Relaxed structures: Hg0.1875Mg0.8125S/MgSe on Zn0.625Cd0.375Se(001)

Each layer is strained to the substrate's lattice, and an alloy is one quasirandom cell.

A superlattice of the two layers (Hg4Mg44S24Se24), relaxed in r2SCAN:
96
Lattice="8.235 0 0 0 8.235 0 0 0 34.7085" pbc="T T T"
Mg 4.118 0 0.645
Hg 0 0 0.676
Mg 0 4.117 0.733
Mg 4.118 4.117 0.662
S 2.082 4.117 2.05
S 6.153 4.117 2.05
S 2.154 0 2.107
S 6.081 0 2.107
Mg 2.101 2.07 3.421
Mg 6.134 2.07 3.421
Mg 2.101 6.165 3.421
Mg 6.134 6.165 3.421
S 0 2.06 4.674
S 0 6.175 4.674
S 4.118 2.064 4.829
S 4.118 6.17 4.829
Hg 0 0 6.21
Mg 4.118 0 6.177
Hg 0 4.117 6.217
Mg 4.118 4.117 6.178
S 2.141 0 7.64
S 6.094 0 7.64
S 2.146 4.117 7.629
S 6.089 4.117 7.629
Mg 2.083 2.063 8.968
Mg 6.152 2.063 8.968
Mg 2.083 6.172 8.968
Mg 6.152 6.172 8.968
S 0 2.139 10.26
S 0 6.096 10.26
S 4.118 2.061 10.357
S 4.118 6.173 10.357
Hg 0 0 11.704
Mg 4.118 0 11.688
Mg 0 4.117 11.712
Mg 4.118 4.117 11.708
S 2.139 0 13.136
S 6.096 0 13.135
S 2.058 4.117 13.063
S 6.177 4.117 13.063
Mg 2.062 2.077 14.437
Mg 6.173 2.077 14.437
Mg 2.062 6.158 14.437
Mg 6.173 6.158 14.437
S 0 2.063 15.78
S 4.118 2.072 15.797
S 0 6.172 15.78
S 4.118 6.163 15.797
Mg 0 0 17.131
Mg 4.117 0 17.132
Mg 0 4.117 17.142
Mg 4.117 4.117 17.159
Se 2.057 0 18.648
Se 6.178 0 18.648
Se 2.053 4.118 18.661
Se 6.182 4.118 18.661
Mg 2.057 2.055 20.17
Mg 6.178 2.055 20.17
Mg 2.057 6.18 20.17
Mg 6.178 6.18 20.17
Se 0 2.058 21.693
Se 4.117 2.058 21.689
Se 0 6.177 21.693
Se 4.117 6.177 21.689
Mg 0 0 23.211
Mg 4.117 0 23.209
Mg 0 4.118 23.211
Mg 4.117 4.118 23.209
Se 2.059 0 24.728
Se 6.176 0 24.728
Se 2.059 4.118 24.73
Se 6.176 4.118 24.73
Mg 2.058 2.057 26.248
Mg 6.177 2.057 26.248
Mg 2.058 6.178 26.248
Mg 6.177 6.178 26.248
Se 0 2.056 27.768
Se 4.117 2.053 27.764
Se 0 6.179 27.768
Se 4.117 6.182 27.764
Mg 0 0 29.292
Mg 4.117 0 29.292
Mg 0 4.117 29.283
Mg 4.117 4.118 29.272
Se 2.058 0 30.812
Se 6.176 0 30.812
Se 2.065 4.117 30.792
Se 6.17 4.117 30.792
Mg 2.071 2.066 32.322
Mg 6.164 2.066 32.322
Mg 2.071 6.169 32.322
Mg 6.164 6.169 32.322
Se 4.117 2.062 33.849
Se 0 2.15 33.812
Se 0 6.085 33.811
Se 4.117 6.173 33.849
